Relaxed structures: P63/mmc Mg(10-10) on P42/mnm IrO2(110)

6 cells of Mg(10-10) on 5 of IrO2(110), with [1-210] along [1-10]; the film is strained by +0.6% and +0.5% in the plane and −0.3% along its normal. The learned potential PET-MAD placed the film on the substrate, for up to three pairs of terminations. DFT then relaxed up to 6 Å on each side of the interface, with the rest of the substrate held and the rest of the film rigid, and the same atoms of each slab alone.

The interface (Ir40Mg60O80), relaxed in r2SCAN+rVV10:
180
Lattice="0 6.3217 0 -15.7942 0 0 0 0 38.4" pbc="T T F"
O -12.636 0.019 7.021
O -9.477 0.019 7.021
O -6.318 0.019 7.021
O -3.159 0.019 7.021
O 0 0.019 7.021
O -14.215 1.975 8.133
O -11.056 1.975 8.133
O -7.897 1.975 8.133
O -4.738 1.975 8.133
O -1.579 1.975 8.133
O -14.214 4.38 8.128
O -11.056 4.38 8.128
O -7.897 4.38 8.128
O -4.738 4.38 8.128
O -1.579 4.38 8.128
Ir -14.214 0.017 8.168
Ir -11.056 0.017 8.168
Ir -7.897 0.017 8.168
Ir -4.738 0.017 8.168
Ir -1.579 0.017 8.168
Ir -12.635 3.179 8.254
Ir -9.477 3.179 8.254
Ir -6.318 3.179 8.254
Ir -3.159 3.179 8.254
Ir 0 3.179 8.254
O -12.636 0.012 9.419
O -9.477 0.012 9.419
O -6.318 0.012 9.419
O -3.159 0.012 9.419
O -0.001 0.012 9.419
O -12.636 3.142 10.171
O -9.477 3.142 10.171
O -6.318 3.142 10.171
O -3.159 3.142 10.171
O -0.001 3.142 10.171
O -14.215 1.211 11.366
O -11.057 1.211 11.366
O -7.898 1.211 11.366
O -4.739 1.211 11.366
O -1.58 1.211 11.366
Ir -14.215 3.159 11.369
Ir -11.056 3.159 11.369
Ir -7.897 3.159 11.369
Ir -4.739 3.159 11.369
Ir -1.58 3.159 11.369
O -14.214 5.105 11.357
O -11.056 5.105 11.357
O -7.897 5.105 11.357
O -4.738 5.105 11.357
O -1.579 5.105 11.357
Ir -12.635 6.32 11.364
Ir -9.476 6.32 11.364
Ir -6.317 6.32 11.364
Ir -3.159 6.32 11.364
Ir 0 6.32 11.364
O -12.635 3.161 12.589
O -9.476 3.161 12.589
O -6.318 3.161 12.589
O -3.159 3.161 12.589
O 0 3.161 12.589
O -12.635 0 13.332
O -9.476 0 13.332
O -6.318 0 13.332
O -3.159 0 13.332
O 0 0 13.332
Ir -7.899 0.001 14.539
Ir -4.738 0.002 14.54
Ir -1.577 0.001 14.539
O -7.898 1.948 14.523
O -1.581 1.948 14.524
O -4.738 1.95 14.52
Ir -12.636 3.162 14.548
Ir -9.471 3.162 14.547
Ir -6.322 3.16 14.517
Ir -3.156 3.162 14.517
Ir -0.007 3.161 14.547
O -7.897 4.376 14.529
O -4.74 4.374 14.525
O -1.58 4.376 14.529
Ir -14.209 0.001 14.561
Ir -11.062 0.002 14.561
O -14.217 1.949 14.551
O -11.055 1.949 14.551
O -14.218 4.375 14.555
O -11.055 4.375 14.556
O -15.793 0.002 15.742
O -9.478 0.003 15.742
O -6.323 0 15.732
O -3.153 0.002 15.732
O -12.635 0 15.794
O -12.635 3.154 16.517
O -9.45 3.156 16.519
O -6.323 3.154 16.454
O -3.154 3.155 16.454
O -0.025 3.156 16.519
Ir -4.738 3.154 17.604
O -4.738 1.212 17.74
Ir -14.216 3.155 17.71
Ir -11.055 3.156 17.709
Ir -7.849 3.156 17.709
Ir -1.627 3.156 17.709
O -4.738 5.096 17.723
O -7.859 1.221 17.837
O -1.619 1.221 17.836
O -7.86 5.092 17.818
O -1.617 5.092 17.817
Ir -9.424 6.317 17.82
Ir -6.303 6.315 17.823
Ir -3.174 6.315 17.823
Ir -0.053 6.316 17.819
O -14.237 1.204 17.873
O -11.035 1.204 17.872
O -14.237 5.107 17.859
O -11.035 5.107 17.857
Ir -12.636 6.315 17.947
O -12.635 3.158 19.017
O -9.373 3.157 19.144
O -6.185 3.159 19.136
O -3.292 3.159 19.135
O -0.104 3.156 19.143
Mg -4.738 1.557 19.732
Mg -4.74 4.751 19.723
Mg -14.963 1.502 19.788
Mg -10.312 1.503 19.788
Mg -14.96 4.809 19.782
Mg -10.315 4.809 19.781
Mg -7.594 6.312 20.148
Mg -1.889 6.308 20.157
Mg -7.625 3.148 20.501
Mg -1.855 3.144 20.502
Mg -12.637 3.158 20.945
Mg -12.637 6.316 20.859
Mg -4.74 6.309 22.417
Mg -4.74 3.149 22.53
Mg -15.29 6.308 22.477
Mg -9.983 6.308 22.477
Mg -15.232 3.148 22.552
Mg -10.041 3.148 22.552
Mg -7.38 1.554 23.221
Mg -2.1 1.554 23.223
Mg -7.38 4.742 23.222
Mg -2.1 4.741 23.222
Mg -12.637 1.547 23.475
Mg -12.637 4.755 23.476
Mg -15.269 1.566 25.214
Mg -10.004 1.566 25.214
Mg -4.739 1.566 25.214
Mg -15.269 4.727 25.214
Mg -10.004 4.727 25.214
Mg -4.739 4.727 25.214
Mg -12.636 3.147 26.118
Mg -7.372 3.147 26.118
Mg -2.107 3.147 26.118
Mg -12.636 6.308 26.118
Mg -7.372 6.308 26.118
Mg -2.107 6.308 26.118
Mg -15.265 3.147 27.973
Mg -10 3.147 27.973
Mg -4.736 3.147 27.973
Mg -15.265 6.308 27.973
Mg -10 6.308 27.973
Mg -4.736 6.308 27.973
Mg -12.633 1.566 28.807
Mg -7.369 1.566 28.807
Mg -2.104 1.566 28.807
Mg -12.633 4.727 28.807
Mg -7.369 4.727 28.807
Mg -2.104 4.727 28.807
Mg -15.263 1.563 30.745
Mg -9.999 1.563 30.745
Mg -4.734 1.563 30.745
Mg -15.263 4.724 30.745
Mg -9.999 4.724 30.745
Mg -4.734 4.724 30.745
Mg -12.63 3.145 31.483
Mg -7.366 3.145 31.483
Mg -2.101 3.145 31.483
Mg -12.63 6.306 31.483
Mg -7.366 6.306 31.483
Mg -2.101 6.306 31.483

The strained slab of P63/mmc Mg(10-10) alone (Mg60), relaxed in r2SCAN+rVV10:
60
Lattice="0 6.3217 0 -15.7942 0 0 0 0 25.6" pbc="T T F"
Mg -15.256 1.539 6.989
Mg -9.993 1.538 6.988
Mg -4.731 1.541 6.987
Mg -15.26 4.701 6.987
Mg -9.996 4.698 6.991
Mg -4.729 4.702 6.986
Mg -12.625 3.12 7.716
Mg -7.363 3.119 7.716
Mg -2.098 3.12 7.715
Mg -12.627 6.282 7.717
Mg -7.365 6.28 7.717
Mg -2.099 6.281 7.718
Mg -15.27 3.124 9.661
Mg -10.005 3.119 9.663
Mg -4.739 3.122 9.659
Mg -15.271 6.284 9.662
Mg -10.005 6.284 9.663
Mg -4.741 6.283 9.661
Mg -12.64 1.542 10.488
Mg -7.374 1.542 10.488
Mg -2.111 1.542 10.488
Mg -12.639 4.703 10.486
Mg -7.376 4.703 10.487
Mg -2.111 4.703 10.488
Mg -15.277 1.54 12.345
Mg -10.012 1.54 12.345
Mg -4.747 1.54 12.345
Mg -15.277 4.701 12.345
Mg -10.012 4.701 12.345
Mg -4.747 4.701 12.345
Mg -12.644 3.121 13.249
Mg -7.379 3.121 13.249
Mg -2.115 3.121 13.249
Mg -12.644 6.282 13.249
Mg -7.379 6.282 13.249
Mg -2.115 6.282 13.249
Mg -15.273 3.121 15.104
Mg -10.008 3.121 15.104
Mg -4.743 3.121 15.104
Mg -15.273 6.282 15.104
Mg -10.008 6.282 15.104
Mg -4.743 6.282 15.104
Mg -12.641 1.54 15.938
Mg -7.376 1.54 15.938
Mg -2.111 1.54 15.938
Mg -12.641 4.701 15.938
Mg -7.376 4.701 15.938
Mg -2.111 4.701 15.938
Mg -15.271 1.537 17.876
Mg -10.006 1.537 17.876
Mg -4.742 1.537 17.876
Mg -15.271 4.698 17.876
Mg -10.006 4.698 17.876
Mg -4.742 4.698 17.876
Mg -12.638 3.119 18.614
Mg -7.373 3.119 18.614
Mg -2.108 3.119 18.614
Mg -12.638 6.279 18.614
Mg -7.373 6.279 18.614
Mg -2.108 6.279 18.614
